Relaxed structures: P-31m PbSb2O6(11-20) on R-3m MgB9N(0001)

1 cell of PbSb2O6(11-20) on 2 of MgB9N(0001), with [0001] along [1-210]; the film is strained by +3.1% and +2.4% in the plane and −2.0% along its normal. The learned potential PET-MAD placed the film on the substrate, for up to three pairs of terminations. DFT then relaxed up to 6 Å on each side of the interface, with the rest of the substrate held and the rest of the film rigid, and the same atoms of each slab alone.

The interface (108 B, 12 Mg, 12 N, 42 O, 7 Pb and 14 Sb atoms), relaxed in r2SCAN+rVV10:
195
Lattice="5.4759 0 0 0 9.4845 0 0 0 51.2" pbc="T T F"
Mg 5.45 0.011 6.548
Mg 2.712 4.754 6.548
B 3.545 2.05 6.645
B 0.807 6.793 6.645
B 2.739 0.655 6.658
B 1.937 2.05 6.657
B 0.001 5.397 6.658
B 4.675 6.793 6.657
B 0.871 2.66 7.797
B 4.604 2.657 7.796
B 0 4.17 7.796
B 1.866 7.399 7.796
B 3.608 7.402 7.797
B 2.738 8.912 7.796
N 0.001 0 8.613
N 2.739 4.742 8.613
B 0.001 1.488 8.884
B 1.45 3.998 8.885
B 4.028 3.998 8.883
B 2.739 6.231 8.884
B 1.29 8.74 8.883
B 4.188 8.74 8.885
B 2.738 0.099 9.496
B 1.456 2.321 9.496
B 4.023 2.322 9.496
B 0 4.841 9.496
B 1.285 7.064 9.496
B 4.194 7.063 9.496
N 2.739 1.581 9.844
N 0.001 6.323 9.844
B 0.001 2.143 10.547
B 0.884 3.672 10.546
B 4.594 3.671 10.546
B 2.739 6.886 10.547
B 1.856 8.414 10.546
B 3.622 8.414 10.546
B 0 1.006 11.795
B 1.867 4.239 11.795
B 3.609 4.239 11.795
B 2.738 5.748 11.795
B 0.871 8.981 11.795
B 4.604 8.981 11.795
Mg 2.738 1.581 11.937
Mg 0 6.323 11.937
Mg 0 3.162 13.098
Mg 2.738 7.904 13.098
B 0.871 0.503 13.239
B 4.604 0.503 13.239
B 2.738 3.736 13.239
B 1.867 5.245 13.239
B 3.609 5.245 13.239
B 0 8.478 13.239
B 1.853 1.07 14.494
B 3.623 1.07 14.494
B 2.738 2.603 14.494
B 0.885 5.812 14.494
B 4.591 5.812 14.494
B 0 7.345 14.494
N 0 3.162 15.183
N 2.738 7.904 15.183
B 1.283 2.421 15.523
B 4.193 2.421 15.523
B 0 4.643 15.523
B 1.455 7.163 15.523
B 4.021 7.163 15.523
B 2.738 9.385 15.523
B 1.283 0.741 16.166
B 4.193 0.741 16.166
B 2.738 3.26 16.166
B 1.455 5.483 16.166
B 4.021 5.483 16.166
B 0 8.003 16.166
N 0 0 16.506
N 2.738 4.742 16.506
B 2.738 0.559 17.195
B 1.853 2.092 17.195
B 3.623 2.092 17.195
B 0 5.301 17.195
B 0.885 6.834 17.195
B 4.591 6.834 17.195
B 0.871 2.658 18.45
B 4.604 2.658 18.45
B 0 4.168 18.45
B 1.867 7.401 18.45
B 3.609 7.401 18.45
B 2.738 8.91 18.45
Mg 0 0 18.591
Mg 2.738 4.742 18.591
Mg 2.738 1.581 19.753
Mg 0 6.323 19.753
B 0 2.155 19.894
B 0.871 3.665 19.894
B 4.604 3.665 19.894
B 2.738 6.898 19.894
B 1.867 8.407 19.894
B 3.609 8.407 19.894
B 1.861 4.226 21.136
B 3.622 4.232 21.137
B 2.739 5.761 21.145
B 0.003 1.014 21.15
B 0.885 8.966 21.158
B 4.593 8.971 21.151
N 2.739 1.571 21.834
N 0.003 6.318 21.844
B 1.456 0.831 22.189
B 4.022 0.838 22.181
B 2.745 3.052 22.161
B 1.286 5.569 22.173
B 4.196 5.578 22.178
B 5.472 7.801 22.191
B 0.006 1.671 22.822
B 1.297 3.882 22.798
B 4.201 3.896 22.791
B 2.737 6.414 22.816
B 1.448 8.636 22.845
B 4.012 8.649 22.82
N 0.008 3.156 23.108
N 2.734 7.894 23.136
B 2.764 3.699 23.838
B 1.863 5.197 23.836
B 0.886 0.503 23.877
B 4.588 0.538 23.873
B 3.63 5.246 23.868
B 5.446 8.469 23.882
B 0.861 5.789 25.021
B 3.576 1.123 25.111
B 2.716 2.562 25.077
Mg 5.228 3.306 25.139
B 4.673 5.828 25.075
B 5.449 7.293 25.109
B 1.799 1.053 25.185
Mg 3.053 7.77 25.176
O 1.299 6.957 25.786
O 1.455 2.333 25.898
O 2.755 0.18 25.975
Sb 0.238 8.548 27.839
Pb 3.208 2.092 27.911
Sb 0.523 5.258 27.905
O 4.931 6.837 28.541
O 4.802 3.885 28.825
O 4.581 0.339 28.913
O 1.368 8.726 29.498
O 1.474 4.988 29.738
O 1.384 2.073 29.962
Sb 0.268 0.534 30.56
Sb 0.295 3.631 30.564
Pb 2.988 6.773 30.629
O 4.62 2.091 31.167
O 4.611 5.003 31.506
O 4.628 8.633 31.506
O 1.359 0.245 32.196
O 1.326 3.857 32.25
O 1.332 6.814 32.527
Pb 2.963 2.072 33.155
Sb 0.224 5.255 33.156
Sb 0.225 8.373 33.154
O 4.593 6.815 33.782
O 4.594 0.264 34.123
O 4.59 3.883 34.126
O 1.333 5.005 34.788
O 1.331 8.621 34.789
O 1.332 2.072 35.13
Sb 0.224 0.513 35.758
Sb 0.225 3.631 35.757
Pb 2.963 6.814 35.758
O 4.593 2.072 36.384
O 4.594 5.006 36.725
O 4.59 8.625 36.728
O 1.333 0.263 37.39
O 1.331 3.879 37.391
O 1.332 6.814 37.732
Pb 2.963 2.072 38.36
Sb 0.224 5.255 38.36
Sb 0.225 8.373 38.359
O 4.593 6.815 38.986
O 4.594 0.264 39.328
O 4.59 3.883 39.33
O 1.329 5.003 39.989
O 1.328 8.624 39.99
O 1.306 2.07 40.373
Sb 0.222 0.494 40.986
Sb 0.224 3.647 40.985
Pb 2.885 6.814 41.017
O 4.617 2.071 41.71
O 4.435 4.99 41.819
O 4.433 8.635 41.821
O 1.222 0.079 42.638
O 1.222 4.058 42.64
O 1.141 6.81 43.353
Sb 5.338 5.264 43.541
Sb 5.339 8.357 43.541
Pb 3.519 2.067 43.864
O 4.17 6.811 44.005
O 4.684 0.215 44.672
O 4.683 3.926 44.677

The strained slab of P-31m PbSb2O6(11-20) alone (42 O, 7 Pb and 14 Sb atoms), relaxed in r2SCAN+rVV10:
63
Lattice="5.4759 0 0 0 9.4845 0 0 0 32" pbc="T T F"
O 1.388 3.467 7.123
O 1.388 9.227 7.124
O 1.914 6.346 7.844
Pb 2.524 1.605 7.926
Sb 0.729 4.804 8.251
Sb 0.729 7.889 8.25
O 4.925 6.347 8.409
O 4.829 3.611 9.123
O 4.831 9.084 9.121
O 1.399 1.605 10.047
O 1.609 4.518 9.977
O 1.61 8.177 9.976
Pb 3.176 6.347 10.726
Sb 0.326 0.035 10.78
Sb 0.325 3.174 10.78
O 4.696 1.604 11.359
O 4.72 4.55 11.765
O 4.721 8.144 11.765
O 1.41 3.349 12.442
O 1.411 9.344 12.441
O 1.466 6.346 12.764
Pb 3.097 1.604 13.392
Sb 0.358 4.788 13.392
Sb 0.36 7.905 13.391
O 4.727 6.347 14.018
O 4.725 3.415 14.362
O 4.729 9.281 14.359
O 1.468 4.538 15.024
O 1.465 8.153 15.025
O 1.466 1.604 15.366
Sb 0.358 0.045 15.994
Sb 0.36 3.163 15.993
Pb 3.097 6.346 15.994
O 4.727 1.605 16.621
O 4.729 4.539 16.962
O 4.725 8.157 16.965
O 1.465 3.411 17.628
O 1.468 9.28 17.627
O 1.466 6.346 17.968
Pb 3.097 1.604 18.596
Sb 0.358 4.788 18.597
Sb 0.36 7.905 18.596
O 4.727 6.347 19.223
O 4.725 3.415 19.567
O 4.729 9.281 19.564
O 1.463 4.535 20.226
O 1.462 8.157 20.226
O 1.44 1.602 20.609
Sb 0.356 0.026 21.223
Sb 0.358 3.18 21.222
Pb 3.019 6.347 21.253
O 4.751 1.603 21.946
O 4.569 4.522 22.055
O 4.567 8.167 22.057
O 1.357 3.591 22.877
O 1.356 9.095 22.875
O 1.276 6.342 23.59
Sb 5.472 4.797 23.777
Sb 5.473 7.889 23.777
Pb 3.654 1.599 24.1
O 4.304 6.344 24.242
O 4.818 3.458 24.913
O 4.818 9.232 24.909
